Relaxed structures from a DFT study of Co at the Σ3 (111)[1-10] symmetric tilt grain boundary in bcc W

They can include metastable forms and reference structures, such as a clean host or a free molecule. Learned potentials proposed many of the starting structures, and made any amorphous part.

A slab (1 Co and 120 W atoms, net moment 1.9 μB), relaxed in r2SCAN with the first 20 atoms held:
121
Lattice="8.9633 0 0 4.4816 7.7624 0 0 0 39.32" pbc="T T F"
W 2.237 1.299 18.134
W 6.719 1.299 18.134
W 4.478 5.181 18.134
W 8.96 5.181 18.134
W 4.478 2.593 18.867
W 8.96 2.593 18.867
W 6.719 6.474 18.867
W 11.2 6.474 18.867
W 4.478 0.006 20.116
W 8.959 0.006 20.116
W 6.719 3.887 20.116
W 11.2 3.887 20.116
W 4.478 2.593 21.348
W 8.96 2.593 21.348
W 6.719 6.474 21.348
W 11.2 6.474 21.348
W 2.237 1.299 22.105
W 6.719 1.299 22.105
W 4.478 5.181 22.105
W 8.96 5.181 22.105
W 6.719 3.88 6.488
W 11.2 3.88 6.488
W 8.96 7.761 6.488
W 13.441 7.761 6.488
W 2.237 1.294 7.21
W 6.719 1.294 7.21
W 4.478 5.175 7.21
W 8.96 5.175 7.21
W 4.478 2.587 7.911
W 8.96 2.587 7.911
W 6.719 6.468 7.911
W 11.2 6.468 7.911
W 4.478 0.001 8.976
W 8.96 0.001 8.976
W 6.719 3.882 8.976
W 11.2 3.882 8.976
W 2.237 1.296 9.851
W 6.719 1.296 9.851
W 4.478 5.177 9.851
W 8.96 5.177 9.851
W 4.478 2.591 10.794
W 8.96 2.591 10.794
W 6.719 6.472 10.794
W 11.2 6.473 10.794
W 4.478 0.005 11.71
W 8.96 0.005 11.71
W 6.719 3.886 11.71
W 11.2 3.886 11.71
W 2.237 1.297 12.636
W 6.719 1.297 12.636
W 4.478 5.178 12.636
W 8.96 5.178 12.637
W 4.478 2.592 13.528
W 8.96 2.592 13.528
W 6.719 6.473 13.528
W 11.2 6.473 13.528
W 4.478 0.004 14.459
W 8.96 0.004 14.459
W 6.719 3.885 14.459
W 11.201 3.885 14.459
W 2.237 1.298 15.364
W 6.719 1.298 15.364
W 4.478 5.179 15.364
W 8.96 5.179 15.363
W 4.478 2.592 16.259
W 8.96 2.592 16.259
W 6.719 6.474 16.259
W 11.2 6.474 16.258
W 4.478 0.005 17.217
W 8.96 0.005 17.217
W 6.719 3.887 17.217
W 11.2 3.887 17.217
W 4.478 0.006 23.01
W 8.96 0.006 23.006
W 6.718 3.886 23.011
W 11.201 3.887 23.011
W 4.478 2.593 23.97
W 8.96 2.595 23.97
W 6.72 6.473 23.97
W 11.199 6.473 23.97
W 2.237 1.298 24.853
W 6.719 1.298 24.853
W 4.478 5.181 24.854
W 8.959 5.18 24.855
W 4.478 0.007 25.767
W 8.959 0.005 25.76
W 6.716 3.884 25.767
W 11.202 3.884 25.767
W 4.478 2.593 26.684
W 8.959 2.597 26.685
W 6.723 6.471 26.685
W 11.196 6.471 26.685
W 2.237 1.3 27.6
W 6.718 1.3 27.6
W 4.478 5.18 27.6
W 8.959 5.181 27.596
W 4.478 0.007 28.531
W 8.959 0.006 28.484
W 6.718 3.887 28.531
W 11.2 3.887 28.531
W 4.478 2.593 29.449
W 8.959 2.605 29.447
W 6.729 6.468 29.446
W 11.189 6.469 29.446
W 2.233 1.296 30.35
W 6.722 1.296 30.35
W 4.478 5.184 30.351
W 8.959 5.18 30.36
W 8.959 0.004 31.217
W 4.478 0.012 31.393
W 2.244 3.882 31.395
W 6.711 3.882 31.395
W 4.478 2.592 32.104
W 8.959 2.569 32.13
W 6.7 6.485 32.131
W 11.218 6.485 32.131
W 2.25 1.306 32.882
W 6.705 1.306 32.882
W 4.477 5.163 32.881
W 8.959 5.178 32.856
Co 8.96 0.003 33.577

A slab (1 Co and 119 W atoms, net moment 2 μB), relaxed in r2SCAN with the first 20 atoms held:
120
Lattice="8.9633 0 0 4.4816 7.7624 0 0 0 39.32" pbc="T T F"
W 2.237 1.299 18.134
W 6.719 1.299 18.134
W 4.478 5.181 18.134
W 8.96 5.181 18.134
W 4.478 2.593 18.867
W 8.96 2.593 18.867
W 6.719 6.474 18.867
W 11.2 6.474 18.867
W 4.478 0.006 20.116
W 8.959 0.006 20.116
W 6.719 3.887 20.116
W 11.2 3.887 20.116
W 4.478 2.593 21.348
W 8.96 2.593 21.348
W 6.719 6.474 21.348
W 11.2 6.474 21.348
W 2.237 1.299 22.105
W 6.719 1.299 22.105
W 4.478 5.181 22.105
W 8.96 5.181 22.105
W 0.069 0.038 6.537
W 4.404 0.038 6.537
W 2.236 3.79 6.538
W 6.718 3.876 6.506
W 6.718 1.279 7.201
W 4.468 5.176 7.201
W 8.968 5.176 7.202
Co 2.236 1.288 7.325
W 4.467 2.577 7.881
W 8.969 2.576 7.881
W 6.718 6.475 7.882
W 11.2 6.464 7.891
W 0.015 0.009 8.993
W 4.457 0.009 8.993
W 2.236 3.857 8.993
W 6.718 3.879 8.98
W 6.718 1.294 9.842
W 4.479 5.172 9.841
W 8.957 5.172 9.841
W 2.236 1.292 9.904
W 4.473 2.585 10.79
W 8.963 2.585 10.79
W 6.718 6.474 10.79
W 11.2 6.47 10.787
W 6.718 3.882 11.708
W 11.2 3.893 11.719
W 8.967 7.759 11.719
W 13.432 7.759 11.719
W 2.237 1.294 12.634
W 6.718 1.294 12.635
W 4.477 5.175 12.635
W 8.959 5.175 12.635
W 4.477 2.589 13.529
W 8.959 2.589 13.529
W 6.718 6.47 13.53
W 11.2 6.47 13.535
W 4.476 0.002 14.459
W 8.961 0.002 14.459
W 6.718 3.882 14.458
W 11.2 3.88 14.459
W 2.237 1.296 15.372
W 6.718 1.297 15.366
W 4.479 5.177 15.366
W 8.958 5.177 15.366
W 4.478 2.591 16.259
W 8.959 2.591 16.259
W 6.719 6.471 16.259
W 11.2 6.472 16.257
W 4.479 0.005 17.218
W 8.959 0.004 17.218
W 6.719 3.886 17.218
W 11.2 3.887 17.219
W 4.478 0.006 23.008
W 8.96 0.006 23.008
W 6.719 3.887 23.008
W 11.201 3.887 23.008
W 4.478 2.593 23.97
W 8.96 2.593 23.97
W 6.719 6.474 23.971
W 11.2 6.475 23.971
W 2.237 1.3 24.851
W 6.719 1.3 24.851
W 4.478 5.181 24.851
W 8.96 5.181 24.851
W 4.478 0.005 25.767
W 8.96 0.005 25.767
W 6.719 3.887 25.767
W 11.2 3.886 25.767
W 4.478 2.593 26.68
W 8.96 2.593 26.68
W 6.719 6.475 26.68
W 11.2 6.475 26.68
W 2.237 1.301 27.597
W 6.719 1.301 27.597
W 4.478 5.182 27.597
W 8.96 5.182 27.597
W 4.478 0.007 28.522
W 8.96 0.007 28.522
W 6.719 3.888 28.522
W 11.2 3.888 28.522
W 4.478 2.594 29.453
W 8.96 2.594 29.453
W 6.719 6.475 29.453
W 11.2 6.475 29.453
W 2.237 1.299 30.334
W 6.719 1.299 30.334
W 4.478 5.18 30.334
W 8.96 5.18 30.334
W 4.478 0.005 31.383
W 8.96 0.005 31.383
W 6.719 3.886 31.383
W 11.201 3.886 31.383
W 4.478 2.592 32.097
W 8.96 2.592 32.097
W 6.719 6.474 32.097
W 11.2 6.474 32.097
W 2.237 1.298 32.825
W 6.719 1.298 32.825
W 4.478 5.179 32.825
W 8.96 5.179 32.825

A slab (1 Co and 120 W atoms, net moment 1.9 μB), relaxed in r2SCAN with the first 20 atoms held:
121
Lattice="8.9633 0 0 4.4816 7.7624 0 0 0 39.32" pbc="T T F"
W 2.237 1.299 18.134
W 6.719 1.299 18.134
W 4.478 5.181 18.134
W 8.96 5.181 18.134
W 4.478 2.593 18.867
W 8.96 2.593 18.867
W 6.719 6.474 18.867
W 11.2 6.474 18.867
W 4.478 0.006 20.116
W 8.959 0.006 20.116
W 6.719 3.887 20.116
W 11.2 3.887 20.116
W 4.478 2.593 21.348
W 8.96 2.593 21.348
W 6.719 6.474 21.348
W 11.2 6.474 21.348
W 2.237 1.299 22.105
W 6.719 1.299 22.105
W 4.478 5.181 22.105
W 8.96 5.181 22.105
Co 4.478 2.585 5.733
W 6.73 3.888 6.432
W 11.188 3.888 6.432
W 8.959 7.746 6.433
W 13.441 7.761 6.458
W 2.255 1.306 7.18
W 6.7 1.306 7.18
W 4.478 5.153 7.181
W 8.959 5.175 7.203
W 8.959 2.595 7.903
W 6.726 6.465 7.901
W 11.193 6.465 7.901
W 4.478 2.587 8.088
W 4.478 0.005 8.96
W 8.959 0.002 8.953
W 2.24 3.881 8.961
W 6.715 3.881 8.961
W 2.226 1.29 9.86
W 6.729 1.29 9.86
W 4.478 5.19 9.86
W 8.959 5.177 9.857
W 4.478 2.591 10.832
W 8.959 2.592 10.787
W 6.719 6.472 10.786
W 11.2 6.472 10.786
W 4.478 0.004 11.708
W 8.959 0.005 11.713
W 6.718 3.886 11.708
W 11.2 3.886 11.708
W 2.233 1.294 12.633
W 6.722 1.294 12.633
W 4.478 5.182 12.633
W 8.959 5.178 12.634
W 4.478 2.592 13.536
W 8.96 2.594 13.529
W 6.721 6.471 13.529
W 11.198 6.471 13.529
W 4.478 0.004 14.458
W 8.96 0.004 14.458
W 6.718 3.884 14.459
W 11.201 3.884 14.459
W 2.236 1.297 15.364
W 6.72 1.297 15.364
W 4.478 5.181 15.365
W 8.96 5.179 15.365
W 4.478 2.592 16.261
W 8.96 2.592 16.258
W 6.719 6.473 16.257
W 11.2 6.473 16.257
W 4.478 0.006 17.217
W 8.96 0.006 17.218
W 6.719 3.886 17.217
W 11.201 3.887 17.217
W 4.478 0.006 23.009
W 8.96 0.006 23.008
W 6.719 3.887 23.009
W 11.201 3.887 23.009
W 4.478 2.593 23.971
W 8.96 2.593 23.971
W 6.719 6.474 23.971
W 11.201 6.474 23.971
W 2.237 1.299 24.851
W 6.719 1.299 24.851
W 4.478 5.18 24.851
W 8.96 5.18 24.851
W 4.478 0.005 25.767
W 8.96 0.004 25.767
W 6.719 3.886 25.767
W 11.201 3.886 25.767
W 4.478 2.592 26.68
W 8.96 2.592 26.68
W 6.719 6.474 26.68
W 11.2 6.474 26.68
W 2.237 1.3 27.597
W 6.719 1.3 27.597
W 4.478 5.181 27.597
W 8.96 5.181 27.597
W 4.478 0.006 28.522
W 8.96 0.006 28.522
W 6.719 3.887 28.522
W 11.2 3.887 28.522
W 4.478 2.593 29.453
W 8.96 2.593 29.453
W 6.719 6.474 29.453
W 11.2 6.474 29.453
W 2.237 1.298 30.334
W 6.719 1.298 30.334
W 4.478 5.179 30.334
W 8.96 5.179 30.334
W 4.478 0.004 31.383
W 8.96 0.004 31.383
W 6.719 3.885 31.383
W 11.2 3.885 31.383
W 4.478 2.591 32.097
W 8.96 2.591 32.097
W 6.719 6.472 32.097
W 11.2 6.472 32.097
W 2.237 1.297 32.825
W 6.719 1.297 32.825
W 4.478 5.178 32.825
W 8.96 5.178 32.825
